Relaxed point defects in InP (F-43m)

Each is one defect in a periodic cell, named by the atoms that it adds and removes. Nearby atoms may have rearranged, and its site needn't be the most stable one. Unless it was free, the lattice is the bulk crystal's, which may come from another functional.

Be in place of one In atom (BeIn26P27, charge -1), loosely relaxed in r2SCAN+rVV10:
54
Lattice="-8.8286 0 8.8286 0 8.8286 8.8286 -8.8286 8.8286 0" pbc="T T T"
In -5.889 2.955 2.94
P -4.414 4.422 4.415
P -7.36 7.361 4.404
P -10.3 10.301 4.412
In -2.94 2.955 5.886
In -5.887 5.904 5.884
In -8.828 8.832 5.881
P -7.354 4.414 7.355
P -10.302 7.353 7.354
P -4.405 7.361 7.36
P -13.242 10.302 7.355
P -7.353 10.302 7.354
P -10.296 13.251 7.36
In -8.828 5.885 8.828
In -11.774 8.833 8.828
In -5.882 8.832 8.828
In -14.778 11.714 8.846
In -8.828 11.778 8.828
Be -8.822 17.611 8.835
In -11.721 14.772 8.858
P -16.37 10.138 10.113
P -10.156 16.346 10.151
P -10.301 4.415 10.303
P -13.251 7.362 10.298
P -7.354 7.353 10.304
P -10.302 10.302 10.304
P -4.413 10.3 10.303
P -13.247 13.233 10.28
P -7.36 13.251 10.299
In -14.782 8.873 11.703
In -17.637 11.716 11.707
In -8.864 14.772 11.719
In -11.721 17.641 11.72
In -11.772 5.904 11.771
In -8.828 8.833 11.776
In -11.783 11.782 11.783
In -14.707 14.705 11.778
P -13.241 10.271 13.245
P -7.354 10.302 13.246
P -16.205 13.235 13.239
P -13.242 16.196 13.245
P -10.297 7.362 13.253
P -10.277 13.232 13.251
In -14.702 11.782 14.703
In -11.778 14.704 14.707
In -11.703 8.872 14.784
In -8.85 11.71 14.782
In -17.626 14.773 14.766
In -14.765 17.642 14.766
P -13.236 13.233 16.209
P -16.331 16.345 16.334
P -10.111 10.129 16.38
In -11.707 11.712 17.639
In -14.765 14.771 17.626

Be in place of one In atom (BeIn26P27, charge +1), loosely relaxed in r2SCAN+rVV10:
54
Lattice="-8.8286 0 8.8286 0 8.8286 8.8286 -8.8286 8.8286 0" pbc="T T T"
In -5.856 2.943 2.978
In -5.745 8.614 3.082
P -4.412 4.473 4.418
P -7.442 7.363 4.395
P -10.329 10.301 4.371
In -3.053 8.615 5.776
In -2.968 2.944 5.855
In -5.859 5.977 5.865
In -8.87 8.889 5.882
In -5.903 11.774 5.91
In -8.78 14.652 5.936
In -8.745 2.938 5.991
P -7.338 4.569 7.331
P -10.327 7.391 7.33
P -13.281 10.301 7.324
P -7.353 10.281 7.361
P -10.304 13.185 7.352
P -4.387 7.357 7.456
In -5.993 2.941 8.727
In -8.83 6.001 8.828
In -11.772 8.891 8.787
In -8.824 11.751 8.834
In -5.932 14.659 8.788
Be -8.821 17.273 8.834
In -11.669 2.938 8.922
In -5.881 8.885 8.877
In -11.718 14.653 8.877
P -16.859 10.369 9.616
P -13.261 7.364 10.211
P -10.177 16.213 10.18
P -10.324 4.568 10.322
P -7.329 7.385 10.331
P -10.296 10.282 10.306
P -4.373 10.3 10.337
P -13.298 13.169 10.284
P -7.343 13.19 10.316
In -8.92 2.94 11.661
In -8.87 14.66 11.726
In -11.717 17.58 11.719
In -11.795 5.975 11.795
In -8.783 8.884 11.78
In -11.75 11.776 11.753
In -14.711 14.69 11.774
P -16.197 13.168 13.189
P -13.243 16.158 13.243
P -10.206 7.354 13.27
P -13.229 10.303 13.256
P -7.325 10.301 13.289
P -10.284 13.178 13.298
In -11.774 14.696 14.712
In -14.767 17.581 14.769
P -13.186 13.176 16.205
P -16.304 16.212 16.308
P -9.641 10.349 16.854

Si in place of one P atom (In64P63Si, charge -1), relaxed in r2SCAN+rVV10:
128
Lattice="-11.7714 0 11.7714 0 11.7714 11.7714 -11.7714 11.7714 0" pbc="T T T"
In -5.88 2.944 2.944
In -8.83 5.894 2.943
In -11.774 8.846 2.946
In -14.696 11.771 2.945
P -4.414 4.418 4.419
P -7.355 7.361 4.417
P -10.288 10.287 4.425
P -13.258 13.256 4.43
In -8.83 2.944 5.894
In -2.949 2.941 5.891
In -11.776 5.885 5.892
In -5.888 5.889 5.883
In -8.835 8.828 5.888
In -17.657 11.767 5.888
In -11.774 11.77 5.867
P -7.352 4.418 7.359
P -10.302 7.358 7.356
P -4.415 7.357 7.357
P -13.241 10.298 7.356
P -7.354 10.296 7.354
P -16.186 13.237 7.357
P -10.304 13.241 7.351
P -13.248 16.189 7.357
In -5.88 2.941 8.822
In -14.712 5.881 8.832
In -8.833 5.893 8.822
In -2.942 5.889 8.83
In -11.776 8.824 8.828
In -5.888 8.833 8.829
In -20.599 11.771 8.848
In -14.717 11.767 8.826
In -8.83 11.772 8.82
In -11.773 14.715 8.821
In -11.769 2.94 8.853
P -10.28 4.426 10.288
P -13.237 7.348 10.307
P -7.353 7.354 10.295
P -16.188 10.298 10.303
P -10.299 10.296 10.299
P -4.413 10.296 10.297
P -13.246 13.242 10.299
P -7.356 13.239 10.299
P -19.112 13.256 10.285
P -16.187 16.19 10.296
P -10.303 16.186 10.299
P -13.246 19.131 10.298
In -14.692 2.94 11.776
In -17.653 5.886 11.768
In -11.768 5.862 11.776
In -5.88 5.893 11.775
In -20.6 8.846 11.77
In -14.715 8.824 11.768
In -8.829 8.821 11.771
In -2.947 8.827 11.776
In -23.524 11.786 11.794
In -17.676 11.771 11.77
In -11.774 11.769 11.769
In -5.878 11.774 11.772
In -20.611 14.698 11.783
In -14.723 14.715 11.771
In -8.827 14.717 11.769
In -11.772 17.665 11.772
P -16.188 7.358 13.241
P -10.3 7.35 13.244
P -13.246 10.297 13.245
P -7.355 10.297 13.242
P -16.193 13.242 13.241
P -10.301 13.241 13.243
P -4.409 13.241 13.248
Si -22.072 13.251 13.242
P -19.114 16.198 13.224
P -13.245 16.186 13.242
P -7.357 16.186 13.245
P -16.184 19.129 13.246
P -10.301 19.133 13.243
P -13.255 22.057 13.232
P -13.257 4.426 13.263
P -19.117 10.287 13.255
In -14.721 5.894 14.71
In -17.656 8.828 14.709
In -11.773 8.822 14.715
In -20.621 11.786 14.693
In -14.724 11.772 14.714
In -8.828 11.77 14.717
In -23.532 14.698 14.703
In -17.681 14.712 14.712
In -11.775 14.717 14.717
In -20.604 17.633 14.711
In -14.72 17.657 14.718
In -17.658 20.595 14.718
P -13.248 7.355 16.192
P -16.19 10.296 16.19
P -10.302 10.297 16.189
P -19.121 13.224 16.195
P -13.246 13.238 16.188
P -7.356 13.243 16.189
P -22.092 16.198 16.2
P -16.19 16.176 16.182
P -10.299 16.186 16.188
P -19.135 19.12 16.181
P -13.241 19.124 16.185
P -16.185 22.07 16.183
In -20.604 14.712 17.635
In -14.715 8.833 17.657
In -17.656 11.779 17.66
In -11.772 11.773 17.667
In -14.718 14.716 17.662
In -23.539 17.665 17.664
In -17.661 17.652 17.655
In -20.598 20.596 17.658
In -14.715 20.598 17.657
P -13.247 10.296 19.133
P -16.187 13.24 19.13
P -10.298 13.241 19.136
P -19.133 16.176 19.125
P -13.238 16.176 19.135
P -22.07 19.129 19.132
P -16.186 19.121 19.129
P -19.133 22.07 19.132
In -14.718 11.779 20.598
In -17.654 14.716 20.598
In -20.597 17.657 20.596
In -23.539 20.599 20.598
In -17.659 20.597 20.601
P -13.252 13.223 22.064
P -16.181 16.176 22.078
P -19.132 19.125 22.075
P -22.084 22.059 22.061

Si in place of one P atom (In64P63Si, charge +1), relaxed in r2SCAN+rVV10:
128
Lattice="-11.7714 0 11.7714 0 11.7714 11.7714 -11.7714 11.7714 0" pbc="T T T"
In -2.921 0.01 2.926
In -8.831 5.888 2.94
In -11.769 8.842 2.941
In -5.883 8.822 2.951
P -4.412 4.405 4.408
P -7.352 7.341 4.42
P -10.284 10.276 4.43
P -13.223 13.257 4.397
In -2.938 2.951 5.882
In -5.883 5.88 5.888
In -14.709 8.836 5.881
In -8.821 8.819 5.892
In -2.944 8.828 5.885
In -11.757 11.778 5.869
In -5.874 11.77 5.898
P -13.241 10.312 7.347
P -10.294 13.244 7.349
P -7.363 4.405 7.358
P -4.414 7.347 7.357
P -10.311 7.358 7.352
P -7.354 10.291 7.359
P -16.185 13.235 7.357
P -13.236 16.178 7.356
In -8.843 0.007 8.846
In -11.781 2.942 8.838
In -5.89 2.95 8.831
In -14.715 5.893 8.826
In -8.828 5.908 8.811
In -2.947 5.879 8.825
In -17.662 8.836 8.832
In -11.771 8.844 8.821
In -5.886 8.828 8.828
In -0.009 8.822 8.824
In -14.71 11.776 8.834
In -8.825 11.775 8.823
In -2.952 11.769 8.819
In -11.762 14.713 8.829
P -10.304 4.441 10.28
P -13.251 7.377 10.292
P -7.36 7.353 10.302
P -16.198 10.312 10.302
P -10.298 10.304 10.297
P -4.415 10.29 10.297
P -13.24 13.245 10.303
P -7.355 13.241 10.297
P -19.147 13.255 10.317
P -16.187 16.176 10.307
P -10.297 16.185 10.3
P -13.249 19.112 10.295
In -11.766 0.014 11.771
In -14.702 2.943 11.762
In -8.85 3.014 11.787
In -11.782 5.911 11.762
In -5.871 5.907 11.769
In -20.602 8.843 11.774
In -14.723 8.844 11.771
In -8.83 8.838 11.771
In -2.947 8.821 11.763
In -17.678 11.778 11.786
In -11.77 11.776 11.773
In -5.881 11.775 11.766
In -14.715 14.712 11.78
In -8.827 14.716 11.769
In -11.771 17.659 11.772
P -13.26 4.441 13.241
P -16.191 7.36 13.233
P -10.299 7.357 13.243
P -13.245 10.303 13.244
P -7.355 10.303 13.241
Si -22.071 13.221 13.246
P -16.194 13.242 13.249
P -10.3 13.245 13.243
P -4.406 13.243 13.236
P -19.111 16.211 13.247
P -13.243 16.184 13.245
P -7.358 16.185 13.24
P -10.3 19.127 13.242
P -13.253 22.049 13.226
P -19.118 10.281 13.261
P -16.181 19.13 13.253
In -11.748 3.018 14.699
In -14.731 5.909 14.715
In -8.816 5.913 14.725
In -11.771 8.837 14.714
In -5.875 8.848 14.713
In -20.604 11.786 14.72
In -14.72 11.775 14.718
In -8.83 11.776 14.712
In -17.669 14.713 14.724
In -11.774 14.716 14.716
In -5.886 14.713 14.703
In -14.714 17.656 14.719
P -13.241 7.354 16.184
P -16.185 10.292 16.189
P -10.301 10.304 16.187
P -19.11 13.224 16.207
P -13.246 13.24 16.188
P -7.359 13.246 16.182
P -22.065 16.216 16.208
P -16.189 16.184 16.189
P -10.303 16.185 16.184
P -13.24 19.127 16.184
P -19.116 19.151 16.194
P -16.171 22.086 16.184
In -5.889 11.778 17.65
In -20.589 14.716 17.649
In -11.772 5.911 17.676
In -8.828 8.846 17.665
In -11.776 11.774 17.661
In -14.718 14.716 17.659
In -8.838 14.713 17.656
In -17.656 17.664 17.658
In -11.777 17.656 17.657
P -13.247 10.29 19.126
P -16.184 13.241 19.131
P -10.306 13.242 19.135
P -19.124 16.185 19.129
P -13.247 16.183 19.131
P -22.06 19.133 19.135
P -16.185 19.137 19.128
P -19.128 22.085 19.138
In -17.653 14.716 20.598
In -20.595 17.659 20.601
P -13.26 13.222 22.054
P -16.18 16.184 22.069
P -19.129 19.129 22.075
P -22.087 22.048 22.058
In -17.656 17.657 23.538

Si in place of one P atom (In64P63Si, atomic moments summing to 0.6 μB), relaxed in r2SCAN+rVV10:
128
Lattice="-11.7714 0 11.7714 0 11.7714 11.7714 -11.7714 11.7714 0" pbc="T T T"
In -8.83 5.892 2.941
In -2.955 5.901 2.944
In -11.772 8.842 2.943
In -5.881 8.821 2.947
In -14.699 11.773 2.932
P -4.412 4.407 4.413
P -7.352 7.347 4.419
P -10.286 10.279 4.429
P -13.234 13.249 4.407
In -2.941 2.943 5.884
In -5.883 5.881 5.886
In -0.002 5.902 5.898
In -14.712 8.829 5.884
In -8.824 8.821 5.891
In -2.945 8.831 5.886
In -11.763 11.77 5.873
In -5.878 11.772 5.895
P -7.357 4.407 7.358
P -10.305 7.357 7.354
P -4.414 7.351 7.357
P -13.239 10.301 7.354
P -7.354 10.294 7.357
P -16.184 13.23 7.357
P -10.299 13.242 7.352
P -13.241 16.179 7.356
In -11.777 2.938 8.841
In -5.887 2.943 8.829
In -14.714 5.884 8.829
In -8.827 5.901 8.815
In -2.945 5.88 8.826
In -17.659 8.829 8.831
In -11.771 8.83 8.828
In -5.885 8.831 8.827
In -0.005 8.82 8.821
In -20.608 11.77 8.842
In -14.709 11.768 8.833
In -8.826 11.774 8.823
In -2.953 11.771 8.818
In -11.766 14.714 8.829
P -10.294 4.433 10.28
P -13.244 7.358 10.299
P -7.355 7.355 10.298
P -16.188 10.301 10.303
P -10.297 10.3 10.298
P -4.414 10.293 10.297
P -19.134 13.249 10.307
P -13.241 13.243 10.303
P -7.355 13.24 10.299
P -16.187 16.178 10.302
P -10.299 16.187 10.302
P -13.248 19.119 10.294
In -11.765 0.008 11.773
In -14.701 2.939 11.765
In -8.843 2.981 11.785
In -11.774 5.885 11.769
In -5.873 5.901 11.769
In -20.599 8.842 11.771
In -14.715 8.83 11.771
In -8.829 8.829 11.771
In -2.948 8.821 11.767
In -17.67 11.77 11.781
In -11.77 11.771 11.773
In -5.88 11.773 11.769
In -14.715 14.714 11.778
In -8.826 14.716 11.769
In -11.77 17.663 11.773
P -13.261 4.432 13.248
P -16.188 7.357 13.237
P -10.299 7.352 13.244
P -13.245 10.3 13.245
P -7.355 10.3 13.241
Si -22.072 13.224 13.242
P -16.191 13.242 13.245
P -10.3 13.243 13.243
P -4.409 13.242 13.241
P -19.109 16.204 13.239
P -13.241 16.187 13.244
P -7.358 16.187 13.242
P -16.183 19.128 13.25
P -10.299 19.132 13.242
P -13.256 22.051 13.228
P -19.115 10.28 13.258
In -11.754 2.982 14.701
In -11.771 8.83 14.714
In -5.883 8.833 14.715
In -20.607 11.78 14.711
In -14.72 11.774 14.717
In -8.83 11.771 14.713
In -17.67 14.71 14.722
In -11.773 14.715 14.717
In -5.886 14.714 14.708
In -20.595 17.659 14.719
In -14.715 17.657 14.719
P -13.245 7.356 16.188
P -16.186 10.294 16.188
P -10.301 10.3 16.188
P -19.113 13.223 16.202
P -13.244 13.24 16.188
P -7.359 13.243 16.184
P -22.075 16.205 16.207
P -16.187 16.181 16.186
P -10.3 16.186 16.185
P -19.124 19.132 16.189
P -13.24 19.126 16.184
P -16.178 22.075 16.183
In -20.594 14.711 17.646
In -8.827 8.832 17.659
In -11.773 11.773 17.663
In -5.889 11.769 17.652
In -14.717 14.715 17.66
In -8.834 14.713 17.657
In -17.656 17.656 17.658
In -11.775 17.656 17.659
P -13.246 10.293 19.128
P -16.186 13.243 19.128
P -10.3 13.241 19.134
P -19.128 16.181 19.127
P -13.241 16.18 19.132
P -22.064 19.128 19.131
P -16.184 19.128 19.13
P -19.129 22.074 19.134
In -17.655 14.716 20.597
In -20.596 17.657 20.599
P -13.26 13.221 22.054
P -16.183 16.18 22.072
P -19.13 19.126 22.074
P -22.086 22.049 22.055
In -17.656 17.656 23.539

Mg in place of one In atom (In26MgP27, charge +1), loosely relaxed in r2SCAN+rVV10:
54
Lattice="-8.8286 0 8.8286 0 8.8286 8.8286 -8.8286 8.8286 0" pbc="T T T"
In -5.851 2.952 2.983
In -5.866 8.672 2.963
P -4.415 4.502 4.414
P -7.464 7.373 4.374
P -10.336 10.327 4.361
In -2.976 2.963 5.848
In -5.849 6.035 5.843
In -3.039 8.644 5.789
In -8.881 8.903 5.867
In -5.893 11.747 5.893
In -8.784 14.591 5.866
In -8.714 2.971 6.016
P -7.324 4.639 7.316
P -10.336 7.408 7.32
P -13.293 10.326 7.314
P -7.356 10.282 7.358
P -10.308 13.193 7.351
P -4.377 7.375 7.464
P -9.62 1.659 8.049
In -5.982 3.009 8.7
In -8.827 6.037 8.83
In -11.79 8.905 8.773
In -8.826 11.753 8.832
In -5.843 14.566 8.777
In -5.868 8.905 8.883
In -11.789 14.593 8.877
Mg -8.77 17.078 8.886
In -11.645 2.975 8.954
P -7.989 1.715 9.657
P -13.284 7.375 10.19
P -10.338 4.639 10.336
P -7.319 7.408 10.339
P -10.301 10.282 10.301
P -4.358 10.316 10.347
P -13.323 13.137 10.304
P -7.342 13.19 10.315
P -10.364 16.01 10.39
In -8.946 3.007 11.67
In -11.818 6.034 11.804
In -8.778 8.903 11.79
In -11.766 11.748 11.763
In -8.877 14.565 11.816
In -14.717 14.695 11.769
In -11.766 17.588 11.777
P -13.269 10.262 13.216
P -16.179 13.138 13.164
P -13.238 16.136 13.248
P -10.198 7.372 13.279
P -7.317 10.315 13.302
P -10.304 13.111 13.345
In -11.765 14.686 14.721
In -14.712 17.587 14.717
P -16.098 16.008 16.118
P -13.139 13.109 16.184

Mg in place of one In atom (In63MgP64, charge -1), relaxed in r2SCAN+rVV10:
128
Lattice="-11.7714 0 11.7714 0 11.7714 11.7714 -11.7714 11.7714 0" pbc="T T T"
In -5.88 5.879 0.006
In -5.877 2.939 2.937
P -4.417 4.417 4.415
P -7.359 7.36 4.413
P -10.306 10.298 4.399
P -13.246 13.238 4.401
In -5.887 0.004 5.885
In -8.836 2.939 5.898
In -2.938 2.938 5.873
In -11.767 5.879 5.893
In -5.886 5.893 5.886
In -0.006 5.88 5.879
In -8.838 8.84 5.873
In -11.775 11.77 5.869
In -5.886 11.767 5.886
P -7.356 4.417 7.356
P -10.294 7.358 7.357
P -4.413 7.36 7.359
P -13.245 10.297 7.352
P -7.36 10.293 7.357
P -16.186 13.248 7.356
P -10.304 13.24 7.351
P -13.251 16.183 7.357
In -5.896 2.938 8.833
In -8.837 5.878 8.834
In -2.936 5.898 8.835
In -11.775 8.826 8.825
In -5.877 8.84 8.836
In -14.719 11.77 8.824
In -8.827 11.775 8.825
In -11.77 14.718 8.825
P -10.3 4.402 10.3
P -13.243 7.35 10.301
P -7.358 7.357 10.292
P -16.191 10.297 10.298
P -10.299 10.296 10.298
P -4.401 10.298 10.304
P -19.14 13.238 10.297
P -13.245 13.242 10.298
P -7.353 13.239 10.302
P -16.185 16.184 10.292
P -10.3 16.189 10.301
P -13.242 19.142 10.3
In -11.771 5.87 11.772
In -5.893 5.88 11.765
In -14.718 8.826 11.769
In -8.826 8.826 11.773
In -17.673 11.771 11.769
In -11.772 11.771 11.772
In -5.871 11.77 11.773
In -20.623 14.689 11.795
In -14.717 14.718 11.773
In -8.826 14.718 11.77
In -11.773 17.674 11.771
In -14.701 20.613 11.804
Mg -11.769 23.516 11.774
P -13.244 4.402 13.244
P -10.301 7.351 13.243
P -19.143 10.299 13.238
P -13.245 10.296 13.245
P -7.353 10.297 13.245
P -22.101 13.215 13.211
P -16.19 13.24 13.241
P -10.299 13.242 13.245
P -4.404 13.238 13.247
P -19.13 16.179 13.234
P -13.243 16.189 13.244
P -16.195 19.114 13.236
P -10.303 19.142 13.241
P -13.228 22.085 13.225
P -16.187 7.358 13.25
P -7.36 16.185 13.251
In -14.709 5.879 14.708
In -17.669 8.84 14.706
In -11.77 8.826 14.718
In -20.625 11.801 14.69
In -14.717 11.775 14.717
In -8.826 11.77 14.719
In -23.519 14.689 14.689
In -17.667 14.713 14.716
In -11.774 14.717 14.718
In -20.602 17.644 14.713
In -14.719 17.66 14.719
In -8.838 17.671 14.707
In -17.653 20.593 14.716
In -11.808 20.613 14.699
In -14.699 23.51 14.697
P -13.25 7.358 16.186
P -16.185 10.293 16.185
P -10.298 10.297 16.192
P -19.129 13.229 16.186
P -13.241 13.239 16.193
P -7.358 13.249 16.187
P -22.081 16.179 16.183
P -16.185 16.176 16.187
P -10.293 16.184 16.185
P -19.132 19.12 16.183
P -13.237 19.114 16.196
P -16.192 22.071 16.191
In -20.6 14.713 17.647
In -14.707 8.84 17.668
In -11.77 11.77 17.674
In -14.715 14.713 17.669
In -17.658 17.652 17.657
In -20.598 20.593 17.663
In -14.718 20.593 17.651
P -13.239 10.298 19.144
P -16.186 13.229 19.13
P -10.297 13.238 19.142
P -19.129 16.176 19.129
P -13.233 16.177 19.134
P -22.078 19.114 19.12
P -16.183 19.12 19.132
P -19.123 22.072 19.124
In -14.691 11.8 20.625
In -17.648 14.713 20.599
In -11.797 14.686 20.628
In -14.714 17.643 20.602
In -20.596 17.66 20.596
In -23.509 20.614 20.614
In -17.663 20.593 20.598
In -20.617 23.51 20.616
P -13.212 13.211 22.106
P -16.183 16.178 22.082
P -19.12 19.114 22.078
P -22.088 22.086 22.088
In -14.69 14.688 23.519
In -20.615 20.613 23.509

C in place of one P atom (CIn27P26, charge +1), relaxed in r2SCAN+rVV10:
54
Lattice="-8.8286 0 8.8286 0 8.8286 8.8286 -8.8286 8.8286 0" pbc="T T T"
In -5.952 5.937 0.024
In -11.739 8.79 3.013
In -3.36 6.309 3.104
In -6.215 9.168 3.092
In -8.355 11.306 3.29
P -4.372 4.378 4.316
P -7.427 7.374 4.46
P -10.263 10.189 4.562
In -5.83 5.911 5.793
In -2.961 8.77 5.813
In -5.888 0.014 5.877
In -11.747 11.796 5.908
In -8.84 14.705 5.915
In -11.744 5.873 5.986
In -8.859 8.707 6.107
In -5.767 11.806 6.103
P -7.33 4.448 7.152
P -4.403 7.335 7.33
P -7.335 10.273 7.44
P -13.314 10.358 7.373
P -10.304 13.252 7.389
P -10.326 7.243 7.606
In -8.834 0.202 8.835
In -6.108 2.953 8.817
In -8.836 11.77 8.849
In -8.659 5.751 8.877
In -2.959 5.895 8.851
In -5.85 8.787 8.862
In -11.838 8.907 8.858
In -2.803 11.595 8.863
C -8.068 2.172 9.661
P -9.338 3.444 9.969
P -13.565 7.667 10.314
P -4.365 10.246 10.343
P -10.33 10.325 10.321
P -13.325 13.208 10.259
P -7.39 13.267 10.311
P -10.279 16.257 10.266
P -7.309 7.308 10.354
In -8.819 8.846 11.71
In -5.906 11.757 11.695
In -11.823 11.813 11.764
In -14.669 14.679 11.841
In -8.869 14.761 11.762
P -10.271 7.313 13.162
P -7.343 10.287 13.191
P -10.352 13.29 13.213
P -13.255 10.364 13.3
P -13.211 16.151 13.325
P -16.079 13.21 13.391
In -8.848 11.788 14.586
P -10.316 10.252 15.983
P -16.228 16.265 16.207
P -13.119 13.267 16.422

C in place of one P atom (CIn27P26, atomic moments summing to 0.5 μB), loosely relaxed in r2SCAN+rVV10:
54
Lattice="-8.8286 0 8.8286 0 8.8286 8.8286 -8.8286 8.8286 0" pbc="T T T"
In -2.829 2.831 0.021
In -5.943 5.948 0.021
In -8.851 5.936 2.958
In -3.223 6.173 3.013
In -11.741 8.808 3.008
In -6.194 9.129 3.005
In -8.307 11.249 3.24
P -4.361 4.366 4.338
P -7.382 7.36 4.464
P -10.251 10.201 4.55
In -5.816 5.903 5.8
In -2.964 8.764 5.811
In -5.893 0.021 5.897
In -11.748 11.778 5.924
In -8.819 14.711 5.924
In -11.759 5.879 5.964
In -8.842 8.705 6.067
In -5.771 11.784 6.051
P -7.333 4.469 7.175
P -4.392 7.327 7.343
P -7.336 10.273 7.424
P -13.332 10.369 7.404
P -10.295 13.249 7.394
P -10.336 7.275 7.558
In -8.827 0.271 8.878
In -6.161 2.958 8.857
In -8.728 5.769 8.867
In -5.852 8.79 8.853
In -11.842 8.899 8.857
In -8.826 11.768 8.856
In -11.772 14.725 8.869
C -8.14 2.263 9.696
P -9.417 3.518 10.004
P -7.323 7.313 10.334
P -13.484 7.594 10.326
P -10.323 10.318 10.324
P -4.373 10.259 10.33
P -13.319 13.204 10.267
P -7.378 13.267 10.319
P -10.263 16.261 10.283
In -8.812 8.838 11.728
In -5.9 11.752 11.718
In -11.827 11.794 11.781
In -14.687 14.679 11.83
P -10.261 7.306 13.179
P -7.356 10.297 13.214
P -10.348 13.281 13.218
P -13.251 10.319 13.285
P -13.23 16.167 13.311
P -16.097 13.195 13.367
In -8.859 11.791 14.637
P -10.348 10.253 16.007
P -16.24 16.286 16.236
P -13.162 13.267 16.37

C in place of one P atom (CIn64P63, charge -1), relaxed in r2SCAN+rVV10:
128
Lattice="-11.7714 0 11.7714 0 11.7714 11.7714 -11.7714 11.7714 0" pbc="T T T"
In -11.776 8.852 2.947
In -14.688 11.765 2.947
P -4.411 4.41 4.413
P -7.359 7.359 4.412
P -10.281 10.346 4.364
P -13.195 13.26 4.366
In -8.833 2.936 5.895
In -11.77 5.886 5.891
In -5.887 5.886 5.884
In -8.841 8.856 5.856
In -17.653 11.769 5.89
In -11.776 11.765 5.858
In -14.686 14.703 5.857
P -10.3 13.24 7.341
P -7.358 4.411 7.36
P -10.286 7.353 7.358
P -4.414 7.357 7.357
P -13.239 10.297 7.354
P -7.36 10.3 7.353
P -16.185 13.252 7.357
P -13.241 16.182 7.354
In -14.711 5.879 8.832
In -2.942 5.886 8.829
In -17.657 8.825 8.83
In -11.771 8.821 8.826
In -5.887 8.831 8.83
In -14.717 11.769 8.824
In -8.835 11.775 8.82
In -11.767 14.708 8.819
In -11.773 2.944 8.86
In -8.839 5.856 8.858
In -20.594 11.765 8.855
In -17.685 14.703 8.856
P -13.237 7.347 10.305
P -7.358 7.352 10.302
P -16.187 10.297 10.303
P -10.298 10.296 10.299
P -4.411 10.3 10.303
P -13.243 13.241 10.298
P -7.357 13.238 10.3
P -19.175 13.26 10.348
P -16.188 16.182 10.301
P -10.302 16.183 10.299
P -13.24 19.13 10.302
P -10.274 4.361 10.351
In -14.684 2.943 11.77
In -17.652 5.886 11.772
In -11.773 5.852 11.77
In -14.716 8.821 11.772
In -8.834 8.819 11.777
In -20.595 8.852 11.766
In -17.682 11.766 11.766
In -11.773 11.768 11.769
In -5.878 11.775 11.777
In -14.722 14.708 11.775
In -8.827 14.715 11.77
In -17.686 17.628 11.781
In -11.766 17.664 11.775
In -14.686 20.628 11.783
In -23.354 11.954 11.96
In -20.785 14.522 11.958
P -10.299 7.338 13.243
P -13.243 10.296 13.245
P -7.356 10.296 13.242
C -22.071 13.241 13.242
P -16.2 13.24 13.242
P -10.299 13.24 13.243
P -4.398 13.24 13.244
P -19.177 16.133 13.219
P -13.243 16.183 13.241
P -7.356 16.183 13.245
P -16.186 19.125 13.23
P -10.3 19.14 13.243
P -13.194 22.117 13.224
P -13.192 4.361 13.268
P -16.185 7.353 13.256
P -19.176 10.346 13.26
In -20.787 11.955 14.524
In -23.356 14.522 14.527
In -14.685 5.856 14.704
In -11.766 8.819 14.709
In -17.686 8.856 14.701
In -14.722 11.776 14.709
In -8.826 11.768 14.717
In -17.686 14.716 14.716
In -11.773 14.715 14.716
In -5.878 14.708 14.71
In -20.597 17.624 14.716
In -14.719 17.658 14.713
In -8.833 17.664 14.709
In -17.654 20.593 14.714
P -19.179 13.217 16.134
P -22.095 16.133 16.136
P -13.241 7.352 16.184
P -16.189 10.3 16.183
P -10.301 10.296 16.188
P -13.242 13.238 16.187
P -7.355 13.241 16.188
P -16.188 16.177 16.182
P -10.297 16.183 16.187
P -19.132 19.119 16.182
P -13.239 19.125 16.183
P -16.182 22.069 16.183
In -17.686 11.783 17.628
In -20.597 14.715 17.626
In -23.532 17.628 17.628
In -14.713 8.831 17.655
In -11.765 11.776 17.666
In -14.717 14.712 17.661
In -17.659 17.651 17.655
In -20.6 20.593 17.66
In -14.713 20.597 17.657
P -13.24 10.3 19.132
P -16.185 13.226 19.129
P -10.298 13.24 19.146
P -19.132 16.177 19.125
P -13.237 16.176 19.134
P -22.084 19.125 19.128
P -16.184 19.121 19.129
P -19.13 22.069 19.132
In -14.685 11.783 20.629
In -17.654 14.711 20.597
In -20.6 17.658 20.595
In -23.531 20.628 20.628
P -13.191 13.216 22.124
P -16.181 16.176 22.077
P -19.131 19.126 22.074
P -22.089 22.117 22.12

Pd in place of one In atom (In26P27Pd, charge -1), loosely relaxed in r2SCAN+rVV10:
54
Lattice="-8.8286 0 8.8286 0 8.8286 8.8286 -8.8286 8.8286 0" pbc="T T T"
Pd -8.814 8.817 0.012
In -11.656 8.826 2.84
P -4.416 4.398 4.413
P -7.345 7.352 4.401
P -10.269 10.301 4.389
In -2.969 2.901 5.87
In -11.789 5.917 5.876
In -5.879 5.899 5.887
In -8.816 8.825 5.873
In -8.843 14.714 5.906
P -4.382 7.357 7.346
P -7.342 10.295 7.349
P -10.317 13.188 7.338
P -7.357 4.416 7.356
P -10.301 7.37 7.36
P -13.284 10.293 7.388
In -8.829 5.891 8.828
In -11.794 8.823 8.841
In -5.865 8.822 8.815
In -8.83 11.758 8.827
In -11.721 14.728 8.821
In -5.938 14.729 8.828
In -14.77 11.773 8.894
P -10.098 16.2 10.132
P -16.299 10.208 10.218
P -10.299 4.417 10.303
P -13.278 7.359 10.309
P -7.356 7.37 10.298
P -10.314 10.295 10.309
P -4.373 10.294 10.268
P -7.343 13.192 10.315
P -13.236 13.27 10.305
In -14.766 8.906 11.738
In -17.592 11.786 11.737
In -8.82 14.714 11.747
In -11.785 5.9 11.764
In -5.867 5.923 11.782
In -8.843 8.825 11.784
In -5.865 11.732 11.78
In -11.788 11.783 11.785
P -13.238 10.29 13.247
P -16.164 13.272 13.25
P -10.314 13.267 13.242
P -13.239 16.26 13.245
P -10.315 7.351 13.254
P -7.387 10.302 13.267
In -14.693 11.784 14.704
In -6.002 8.826 14.813
In -11.714 8.907 14.756
In -8.896 11.776 14.757
P -13.243 13.267 16.188
P -10.171 10.191 16.288
P -16.389 16.198 16.348
In -11.708 11.765 17.589
